Relaxed structures: F-43m BP(110) on P42/mmc PtS(101)

5 cells of BP(110) on 3 of PtS(101), with [1-11] along [1-1-1]; the film is strained by +4.1% and −2.7% in the plane and −0.5% along its normal. The learned potential PET-MAD placed the film on the substrate, for up to three pairs of terminations. DFT then relaxed up to 6 Å on each side of the interface, with the rest of the substrate held and the rest of the film rigid, and the same atoms of each slab alone.

The interface (70 B, 70 P, 48 Pt and 48 S atoms), relaxed in r2SCAN+rVV10:
236
Lattice="3.4764 7.0396 0 -6.9529 7.0396 0 0 0 60.48" pbc="T T F"
S 0 3.448 7.788
S -3.477 10.487 7.788
S 0 10.487 7.788
Pt -1.739 2.14 8.579
Pt -3.474 5.553 8.595
Pt 0.003 5.553 8.595
Pt -5.215 9.18 8.579
Pt -1.739 9.18 8.579
Pt -3.474 12.593 8.595
S 0.001 0.762 9.243
S -3.476 7.801 9.243
S 0.001 7.801 9.243
S -3.475 5.122 10.799
S 0.002 5.122 10.799
S -3.475 12.161 10.799
Pt 0 0.27 11.517
Pt -1.736 3.781 11.513
Pt 1.74 3.781 11.513
Pt -3.476 7.31 11.517
Pt 0 7.31 11.517
Pt -1.736 10.821 11.513
S 0.002 2.452 12.275
S -3.475 9.491 12.275
S 0.002 9.491 12.275
S -3.476 6.826 13.78
S 0 6.826 13.78
S -3.476 13.865 13.78
Pt 0 1.975 14.536
Pt -5.215 5.495 14.536
Pt -1.738 5.495 14.536
Pt 1.738 5.495 14.536
Pt -3.476 9.015 14.536
Pt 0 9.015 14.536
S -3.476 4.164 15.292
S 0 4.164 15.292
S -3.476 11.204 15.292
S 0 1.503 16.803
S -3.476 8.543 16.803
S 0 8.543 16.803
Pt -3.476 3.692 17.559
Pt 0 3.692 17.559
Pt -5.215 7.212 17.559
Pt -1.738 7.212 17.559
Pt 1.738 7.212 17.559
Pt -3.476 10.732 17.559
S -3.476 5.881 18.314
S 0 5.881 18.314
S -3.476 12.921 18.314
S 0 3.22 19.826
S -3.476 10.259 19.826
S 0 10.259 19.826
Pt -1.738 1.889 20.582
Pt -3.476 5.409 20.582
Pt 0 5.409 20.582
Pt -5.215 8.929 20.582
Pt -1.738 8.929 20.582
Pt -3.476 12.448 20.582
S 0 0.558 21.337
S -3.476 7.598 21.337
S 0 7.598 21.337
S -3.476 4.937 22.849
S 0 4.937 22.849
S -3.476 11.976 22.849
Pt 0 0.086 23.605
Pt -1.738 3.606 23.605
Pt 1.738 3.606 23.605
Pt -3.476 7.126 23.605
Pt 0 7.126 23.605
Pt -1.738 10.646 23.605
S 0 2.275 24.36
S -3.476 9.315 24.36
S 0 9.315 24.36
S -3.469 6.619 25.865
S 0.033 6.631 25.855
S -3.429 13.673 25.887
Pt -1.7 5.294 26.604
Pt 1.777 5.306 26.639
Pt -3.52 8.815 26.629
Pt 0.022 8.84 26.578
Pt 0.115 1.789 26.668
Pt -5.195 5.283 26.674
S -3.421 3.971 27.368
S 0.051 3.965 27.422
S -3.485 10.991 27.488
S -3.581 8.201 28.822
S 0.091 8.359 28.772
S 0.153 1.3 28.965
Pt 1.841 6.958 29.319
Pt -1.692 7.074 29.542
Pt -3.212 3.388 29.628
Pt -0.019 3.684 29.821
Pt -5.135 6.798 29.758
Pt -4.03 10.169 29.909
S 0.083 5.902 30.162
S -3.171 5.531 30.395
S -3.716 12.339 30.371
B -4.385 9.195 31.918
P -5.368 7.5 31.986
P -2.528 8.658 31.977
P 0.211 10.138 31.973
P -0.506 4.274 32.055
B -2.426 4.828 32.115
B 0.421 5.982 32.058
P 2.363 5.918 32.189
B -0.222 0.535 32.345
B -1.626 10.24 32.334
B -4.817 6.277 33.527
P -0.123 7.245 33.516
B 0.737 9.006 33.538
P -4.971 10.106 33.549
P -2.905 5.912 33.617
B -2.019 7.628 33.599
P -2.216 11.566 33.562
P -0.846 1.684 33.657
B 0.052 3.365 33.657
B -4.112 11.831 33.663
B -4.463 9.042 35.149
P 0.221 10.089 35.146
B -0.303 0.581 35.215
P -0.47 4.469 35.186
B -2.391 4.819 35.181
P 2.312 5.871 35.214
B 0.398 6.225 35.155
P -5.336 7.291 35.156
P -2.541 8.688 35.166
B -1.683 10.455 35.17
P -0.818 1.653 36.78
B 0.051 3.414 36.773
P -2.902 5.87 36.77
B -4.818 6.232 36.758
P -0.121 7.28 36.755
B -2.039 7.64 36.768
B 0.74 9.044 36.756
P -4.983 10.088 36.757
P -2.203 11.508 36.762
B -4.123 11.85 36.781
B -0.3 0.597 38.36
P -0.466 4.463 38.36
B -2.386 4.821 38.36
P 2.315 5.871 38.36
B 0.395 6.229 38.36
P -5.333 7.279 38.36
P -2.552 8.687 38.36
B -4.472 9.045 38.36
P 0.229 10.095 38.36
B -1.691 10.453 38.36
P -0.814 1.647 39.952
B 0.047 3.413 39.952
P -2.9 5.871 39.952
B -4.82 6.229 39.952
P -0.118 7.279 39.952
B -2.039 7.637 39.952
B 0.743 9.045 39.952
P -4.985 10.095 39.952
P -2.204 11.502 39.952
B -4.124 11.861 39.952
B -0.3 0.597 41.544
P -0.466 4.463 41.544
B -2.386 4.821 41.544
P 2.315 5.871 41.544
B 0.395 6.229 41.544
P -5.333 7.279 41.544
P -2.552 8.687 41.544
B -4.472 9.045 41.544
P 0.229 10.095 41.544
B -1.691 10.453 41.544
P -0.814 1.647 43.136
B 0.047 3.413 43.136
P -2.9 5.871 43.136
B -4.82 6.229 43.136
P -0.118 7.279 43.136
B -2.039 7.637 43.136
B 0.743 9.045 43.136
P -4.985 10.095 43.136
P -2.204 11.502 43.136
B -4.124 11.861 43.136
B -0.3 0.597 44.728
P -0.466 4.463 44.728
B -2.386 4.821 44.728
P 2.315 5.871 44.728
B 0.395 6.229 44.728
P -5.333 7.279 44.728
P -2.552 8.687 44.728
B -4.472 9.045 44.728
P 0.229 10.095 44.728
B -1.691 10.453 44.728
P -0.814 1.647 46.32
B 0.047 3.413 46.32
P -2.9 5.871 46.32
B -4.82 6.229 46.32
P -0.118 7.279 46.32
B -2.039 7.637 46.32
B 0.743 9.045 46.32
P -4.985 10.095 46.32
P -2.204 11.502 46.32
B -4.124 11.861 46.32
B -0.3 0.597 47.912
P -0.466 4.463 47.912
B -2.386 4.821 47.912
P 2.315 5.871 47.912
B 0.395 6.229 47.912
P -5.333 7.279 47.912
P -2.552 8.687 47.912
B -4.472 9.045 47.912
P 0.229 10.095 47.912
B -1.691 10.453 47.912
P -0.812 1.647 49.501
B 0.051 3.411 49.496
P -2.898 5.871 49.501
B -4.816 6.227 49.496
P -0.117 7.279 49.501
B -2.035 7.635 49.496
B 0.746 9.043 49.496
P -4.984 10.095 49.501
P -2.202 11.503 49.501
B -4.121 11.858 49.496
B -0.302 0.603 51.104
P -0.486 4.509 51.094
B -2.388 4.827 51.104
P 2.295 5.917 51.094
B 0.393 6.235 51.104
P -5.353 7.324 51.094
P -2.572 8.732 51.094
B -4.474 9.051 51.104
P 0.209 10.14 51.094
B -1.692 10.459 51.104
B 0.153 3.218 52.315
B -4.714 6.034 52.315
B -1.933 7.441 52.315
B 0.849 8.849 52.315
B -4.019 11.665 52.315
P -0.802 1.646 52.777
P -2.888 5.869 52.777
P -0.107 7.277 52.777
P -4.974 10.093 52.777
P -2.192 11.501 52.777

The strained slab of F-43m BP(110) alone (70 B and 70 P atoms), relaxed in r2SCAN+rVV10:
140
Lattice="3.4764 7.0396 0 -6.9529 7.0396 0 0 0 34.56" pbc="T T F"
P -0.396 4.397 6.848
P 2.385 5.805 6.847
P -5.263 7.212 6.847
P -2.482 8.621 6.847
P 0.299 10.029 6.847
B -0.134 0.335 7.31
B -2.22 4.559 7.309
B 0.561 5.967 7.309
B -4.306 8.782 7.309
B -1.525 10.191 7.308
P -0.779 1.636 8.516
B 0.102 3.359 8.522
P -2.865 5.86 8.516
B -4.765 6.176 8.521
P -0.084 7.269 8.516
B -1.985 7.583 8.521
B 0.797 8.992 8.521
P -4.951 10.084 8.516
P -2.17 11.493 8.516
B -4.071 11.807 8.521
B -0.244 0.537 10.119
P -0.414 4.41 10.11
B -2.33 4.762 10.119
P 2.368 5.818 10.11
B 0.452 6.169 10.119
P -5.281 7.226 10.11
P -2.5 8.634 10.11
B -4.415 8.985 10.12
P 0.282 10.042 10.11
B -1.634 10.393 10.119
P -0.764 1.596 11.705
B 0.099 3.36 11.706
P -2.85 5.82 11.705
B -4.768 6.176 11.706
P -0.068 7.228 11.705
B -1.987 7.584 11.706
B 0.794 8.992 11.706
P -4.935 10.044 11.705
P -2.154 11.452 11.705
B -4.072 11.808 11.706
B -0.248 0.542 13.299
P -0.414 4.408 13.299
B -2.334 4.766 13.299
P 2.368 5.816 13.299
B 0.447 6.174 13.299
P -5.281 7.224 13.299
P -2.499 8.632 13.299
B -4.42 8.99 13.299
P 0.282 10.04 13.299
B -1.638 10.398 13.299
P -0.761 1.592 14.891
B 0.1 3.358 14.891
P -2.847 5.816 14.891
B -4.767 6.174 14.891
P -0.066 7.224 14.891
B -1.986 7.582 14.891
B 0.795 8.99 14.891
P -4.933 10.04 14.891
P -2.152 11.448 14.891
B -4.072 11.806 14.891
B -0.248 0.542 16.483
P -0.414 4.408 16.483
B -2.334 4.766 16.483
P 2.368 5.816 16.483
B 0.447 6.174 16.483
P -5.281 7.224 16.483
P -2.499 8.632 16.483
B -4.42 8.99 16.483
P 0.282 10.04 16.483
B -1.638 10.398 16.483
P -0.761 1.592 18.075
B 0.1 3.358 18.075
P -2.847 5.816 18.075
B -4.767 6.174 18.075
P -0.066 7.224 18.075
B -1.986 7.582 18.075
B 0.795 8.99 18.075
P -4.933 10.04 18.075
P -2.152 11.448 18.075
B -4.072 11.806 18.075
B -0.248 0.542 19.667
P -0.414 4.408 19.667
B -2.334 4.766 19.667
P 2.368 5.816 19.667
B 0.447 6.174 19.667
P -5.281 7.224 19.667
P -2.499 8.632 19.667
B -4.42 8.99 19.667
P 0.282 10.04 19.667
B -1.638 10.398 19.667
P -0.761 1.592 21.259
B 0.1 3.358 21.259
P -2.847 5.816 21.259
B -4.767 6.174 21.259
P -0.066 7.224 21.259
B -1.986 7.582 21.259
B 0.795 8.99 21.259
P -4.933 10.04 21.259
P -2.152 11.448 21.259
B -4.072 11.806 21.259
B -0.248 0.542 22.852
P -0.414 4.408 22.852
B -2.334 4.766 22.852
P 2.368 5.816 22.852
B 0.447 6.174 22.852
P -5.281 7.224 22.852
P -2.499 8.632 22.852
B -4.42 8.99 22.852
P 0.282 10.04 22.852
B -1.638 10.398 22.852
P -0.759 1.592 24.44
B 0.103 3.356 24.436
P -2.845 5.816 24.44
B -4.764 6.172 24.436
P -0.064 7.224 24.44
B -1.983 7.58 24.436
B 0.798 8.988 24.436
P -4.931 10.04 24.44
P -2.15 11.448 24.44
B -4.069 11.803 24.436
B -0.249 0.548 26.044
P -0.434 4.454 26.033
B -2.335 4.772 26.044
P 2.347 5.862 26.033
B 0.446 6.18 26.044
P -5.301 7.27 26.033
P -2.52 8.678 26.033
B -4.421 8.996 26.044
P 0.261 10.085 26.033
B -1.64 10.404 26.044
B 0.206 3.163 27.254
B -4.662 5.979 27.254
B -1.88 7.387 27.254
B 0.901 8.795 27.254
B -3.966 11.61 27.254
P -0.75 1.591 27.716
P -2.835 5.814 27.716
P -0.054 7.222 27.716
P -4.921 10.038 27.716
P -2.14 11.446 27.716
